Relaxed crystal structures

CoS (F-43m), no spin, relaxed in r2SCAN:
{"group": "F-43m", "cell": {"a": 4.923}, "sites": [["Co", "4a", 0, 0, 0], ["S", "4c", 0.25, 0.25, 0.25]]}

Al2S3 (R-3c), relaxed in PBEsol:
{"group": "R-3c", "cell": {"a": 6.024, "c": 16.304}, "sites": [["Al", "12c", 0, 0, 0.3487], ["S", "18e", 0.3058, 0, 0.25]]}
